Relaxed surfaces of Mg3Al3N5 (R3m)

Miller indices refer to the conventional cell with roughly a = 3.2 Å, c = 40.1 Å. A slab's termination, or an adsorbate's site, needn't be the most stable one. Unless it was free, the lattice is the bulk crystal's, which may come from another functional.

A (10-11) slab (12 Al, 12 Mg and 20 N atoms), relaxed in r2SCAN with the first 22 atoms held:
44
Lattice="3.2777 0 0 -1.6389 13.2465 0 0 0 24.5594" pbc="T T F"
Mg 1.639 12.412 9.991
N 1.639 10.321 10.141
Mg 1.639 7.991 10.308
N 1.639 5.66 10.475
Al 1.639 3.736 10.613
N 1.639 0.216 10.865
Al 0 9.962 11.115
N 0 8.042 11.253
Al 0 6.13 11.39
N 0 3.37 11.587
Mg 0 1.286 11.737
Mg 0 12.615 12.823
N 0 10.523 12.972
Mg 0 8.194 13.139
N 0 5.863 13.306
Al 0 3.939 13.444
N 0 0.419 13.696
Al 1.639 10.165 13.947
N 1.639 8.245 14.084
Al 1.639 6.333 14.221
N 1.639 3.573 14.419
Mg 1.639 1.488 14.568
Mg 0 8.031 7.234
Mg 0 12.134 7.269
N 0 10.135 7.425
N 0 5.422 7.785
N 1.639 13.161 8.036
Al 0 3.697 8.206
N 1.639 7.868 8.286
Al 1.639 9.833 8.269
Al 1.639 6.027 8.47
Mg 1.639 0.998 8.808
N 1.639 3.062 8.825
N 1.639 10.674 15.935
Mg 1.639 12.911 15.853
N 1.639 6.093 16.059
Mg 1.639 8.144 16.084
Al 1.639 4.184 16.193
N 1.639 0.897 16.575
Al 0 10.025 16.665
Al 0 6.21 16.96
N 0 4.126 17.105
N 0 8.264 17.154
Mg 0 1.983 17.263

A (11-20) slab (21 Al, 21 Mg and 35 N atoms), relaxed in r2SCAN:
77
Lattice="5.6772 0 0 1.8924 13.2127 0 0 0 24.1531" pbc="T T F"
Mg 5.531 7.755 6.811
N 1.916 7.717 6.919
N 5.669 5.467 7.233
N 5.738 10.108 7.172
Mg 5.904 12.159 7.2
N 0.008 0.034 7.257
Mg 1.696 1.114 7.25
Al 1.773 5.893 7.313
Al 1.752 9.534 7.322
N 1.848 3.14 7.374
Al 5.832 3.674 7.569
Mg 2.872 7.774 8.723
N 4.792 7.796 8.651
Al 4.775 9.702 8.712
Mg 2.858 12.206 8.732
N 4.737 13.202 8.721
Mg 4.715 1.021 8.769
N 2.852 5.526 8.832
Al 4.746 5.919 8.792
N 2.861 10.069 8.752
N 4.693 3.12 8.917
Al 2.833 3.568 8.871
Mg 1.874 1.007 10.423
N 1.91 7.811 10.398
Mg 5.665 7.851 10.386
Al 1.904 9.719 10.423
N 5.679 10.126 10.416
Mg 5.689 12.231 10.412
N 1.897 13.199 10.444
N 1.881 3.123 10.491
Al 5.679 3.564 10.508
N 5.678 5.507 10.454
Al 1.889 5.912 10.462
Mg 4.731 0.996 12.077
N 4.715 3.103 12.077
Al 2.84 3.559 12.077
N 2.849 5.506 12.077
Al 4.736 5.929 12.077
N 4.75 7.822 12.077
Mg 2.837 7.852 12.077
Al 4.75 9.735 12.077
N 2.844 10.134 12.077
Mg 2.837 12.236 12.077
N 4.734 13.208 12.077
Al 5.679 3.564 13.645
Mg 1.874 1.007 13.73
N 1.881 3.123 13.663
N 5.678 5.507 13.699
Al 1.889 5.912 13.691
Al 1.904 9.719 13.73
N 5.679 10.126 13.737
Mg 5.689 12.231 13.741
N 1.897 13.199 13.709
N 1.91 7.811 13.755
Mg 5.665 7.851 13.767
N 4.693 3.12 15.236
Al 2.833 3.568 15.283
N 2.852 5.526 15.321
Mg 4.715 1.021 15.384
Al 4.746 5.919 15.361
Mg 2.872 7.774 15.43
Al 4.775 9.702 15.441
N 2.861 10.069 15.401
Mg 2.858 12.206 15.422
N 4.737 13.202 15.432
N 4.792 7.796 15.502
Al 5.832 3.674 16.585
N 1.848 3.14 16.779
Al 1.773 5.893 16.84
Al 1.752 9.534 16.831
N 0.008 0.034 16.896
Mg 1.696 1.114 16.903
N 5.669 5.467 16.921
N 5.738 10.108 16.981
Mg 5.904 12.159 16.953
N 1.916 7.717 17.234
Mg 5.531 7.755 17.342

A (0001) slab (3 Al, 3 Mg and 5 N atoms), relaxed in r2SCAN with the first 4 atoms held:
11
Lattice="3.2777 0 0 -1.6389 2.8386 0 0 0 25.4356" pbc="T T F"
N 1.639 0.946 11.24
Al 0 1.892 11.674
N 0 1.892 13.603
Al 1.639 0.946 14.007
Mg 0 0 7.161
N 0 1.892 8.1
Mg 1.639 0.946 9.181
N 1.639 0.946 15.891
Mg 0 1.892 16.046
Al 1.639 0.946 17.99
N 0 1.892 18.201

A (11-23) slab (21 Al, 21 Mg and 35 N atoms), relaxed in r2SCAN with the first 29 atoms held:
77
Lattice="5.6772 0 0 -0.9462 13.3139 0 0 0 25.4475" pbc="T T F"
N 0 4.623 10.704
Al 1.892 5.023 10.753
Mg 0 6.942 10.991
N 1.892 6.926 10.989
Al 1.892 8.835 11.226
N 0 9.26 11.279
Mg 0 11.341 11.537
N 1.892 12.319 11.658
Mg 4.731 0.001 11.782
N 4.731 2.076 12.039
Al 2.839 2.507 12.093
N 2.839 4.421 12.33
Al 4.731 4.822 12.38
Mg 2.839 6.74 12.618
N 4.731 6.724 12.616
Al 4.731 8.634 12.853
N 2.839 9.058 12.905
Mg 2.839 11.139 13.163
N 4.731 12.117 13.285
Mg 0.946 13.114 13.408
N 1.892 1.874 13.666
Al 0 2.305 13.719
N 0 4.22 13.957
Al 1.892 4.62 14.006
Mg 0 6.538 14.244
N 1.892 6.522 14.242
Al 1.892 8.432 14.479
N 0 8.856 14.532
Mg 0 10.937 14.79
N 1.895 3.285 7.337
Mg -0.15 7.208 7.405
N -0.13 5.097 7.519
N 1.907 7.203 7.508
Al 0.127 3.295 7.569
Al 1.786 5.223 7.603
Al 1.73 8.95 8.114
N 0.062 9.613 8.069
Mg 0.239 11.604 8.33
N 1.896 12.678 8.534
Mg 4.522 0.391 8.631
N 4.733 2.425 8.833
Al 2.858 2.987 8.864
Al 4.733 5.306 9.145
N 2.902 4.891 9.217
Mg 2.844 7.047 9.288
N 4.781 7.16 9.283
Al 4.758 9.001 9.517
N 2.841 9.376 9.623
Mg 2.853 11.468 9.853
N 4.729 12.506 9.989
Mg 1.874 0.218 10.1
N 1.9 2.289 10.449
Al 0.024 2.711 10.488
N 1.884 11.891 14.935
Mg 3.751 12.897 15.031
N 4.701 1.653 15.25
Al 2.839 2.122 15.308
N 2.867 4.064 15.584
Al 4.756 4.468 15.64
Mg 2.87 6.294 15.9
N 4.797 6.307 15.984
Al 4.784 8.189 16.142
N 2.863 8.568 16.18
Mg 2.795 10.656 16.397
Al 0.194 2.109 16.601
N 4.705 11.695 16.666
Mg 0.931 12.782 16.745
N 1.868 1.524 16.769
N 0.01 3.842 17.146
Al 1.795 4.271 17.124
Al 1.763 7.862 17.531
N 1.935 6.026 17.72
N 0.06 8.395 17.742
Mg -0.14 6.053 17.808
Mg 0.191 10.402 17.968
N 1.852 11.466 18.066
Mg 3.553 12.331 18.228
